Relaxed crystal structures

TlC2O2 (C2/m), relaxed in r2SCAN+rVV10:
{"group": "C2/m", "cell": {"a": 6.659, "b": 6.843, "c": 6.927, "beta": 71.24}, "sites": [["Tl", "4i", 0.295, 0, 0.3989], ["C", "8j", 0.0328, 0.107, 0.0912], ["O", "8j", 0.0738, 0.2292, 0.2083]]}

AgC2O2 (C2/m), relaxed in r2SCAN+rVV10:
{"group": "C2/m", "cell": {"a": 6.127, "b": 7.227, "c": 5.797, "beta": 70.55}, "sites": [["Ag", "4i", 0.3668, 0, 0.3317], ["C", "8j", -0.1021, 0.1011, 0.1102], ["O", "8j", -0.237, 0.2118, 0.2552]]}

TlC2O2 (Fmm2), relaxed in r2SCAN+rVV10:
{"group": "Fmm2", "cell": {"a": 6.934, "b": 13.437, "c": 7.076}, "sites": [["Tl", "8c", 0, 0.2191, 0], ["C", "16e", 0.1064, 0.0546, 0.3188], ["O", "16e", 0.2276, 0.1236, 0.3104]]}

TlC2O2 (P-1), relaxed in r2SCAN+rVV10:
{"group": "P-1", "cell": {"a": 4.853, "b": 4.864, "c": 6.847, "alpha": 78.39, "beta": 73.55, "gamma": 81.11}, "sites": [["Tl", "2i", 0.4175, 0.3153, 0.3319], ["C", "2i", 0.034, -0.0995, 0.1422], ["C", "2i", 0.135, 0.1496, -0.0074], ["O", "2i", 0.0782, -0.2128, 0.3131], ["O", "2i", 0.2987, 0.3266, -0.0115]]}

TlC2O2 (C2/m), relaxed in r2SCAN+rVV10:
{"group": "C2/m", "cell": {"a": 6.268, "b": 7.325, "c": 7.468, "beta": 68.9}, "sites": [["Tl", "4i", 0.2923, 0, 0.3118], ["C", "4i", -0.1322, 0, 0.1335], ["C", "4g", 0, 0.1413, 0], ["O", "4i", -0.29, 0, 0.2943], ["O", "4g", 0, 0.3119, 0]]}

TlC2O2 (C2/m), relaxed in r2SCAN:
{"group": "C2/m", "cell": {"a": 6.436, "b": 7.413, "c": 7.587, "beta": 68.35}, "sites": [["Tl", "4i", 0.3028, 0, 0.3074], ["C", "4i", -0.1312, 0, 0.1315], ["C", "4g", 0, 0.1398, 0], ["O", "4i", -0.2877, 0, 0.2897], ["O", "4g", 0, 0.3085, 0]]}

TlC2O2 (Fmmm), relaxed in r2SCAN+rVV10:
{"group": "Fmmm", "cell": {"a": 5.967, "b": 7.248, "c": 15.225}, "sites": [["Tl", "8i", 0, 0, 0.1508], ["C", "8h", 0, 0.3572, 0], ["C", "8i", 0, 0, 0.432], ["O", "8h", 0, 0.1848, 0], ["O", "8i", 0, 0, 0.3496]]}

PbC4O4 (C2/m), relaxed in r2SCAN+rVV10:
{"group": "C2/m", "cell": {"a": 3.449, "b": 10.819, "c": 6.626, "beta": 87.84}, "sites": [["Pb", "2a", 0, 0, 0], ["C", "8j", 0.4879, 0.0676, 0.3893], ["O", "8j", 0.4731, 0.1348, 0.2361]]}

Bi2O2(C4O4) (P-1), relaxed in r2SCAN+rVV10:
{"group": "P-1", "cell": {"a": 3.68, "b": 9.568, "c": 6.605, "alpha": 48.92, "beta": 74.69, "gamma": 71.43}, "sites": [["Bi", "2i", -0.3277, -0.0678, 0.2836], ["C", "2i", -0.0164, 0.3623, 0.0991], ["C", "2i", -0.0952, 0.5418, -0.1706], ["O", "2i", 0.2793, -0.1286, 0.164], ["O", "2i", -0.2162, 0.598, -0.3779], ["O", "2i", -0.0318, 0.1918, 0.2335]]}

BaC4O4 (C2/m), relaxed in r2SCAN+rVV10:
{"group": "C2/m", "cell": {"a": 6.243, "b": 6.963, "c": 5.884, "beta": 97.12}, "sites": [["Ba", "2a", 0, 0, 0], ["C", "8j", 0.428, 0.105, 0.3919], ["O", "8j", 0.3359, 0.2248, 0.2536]]}
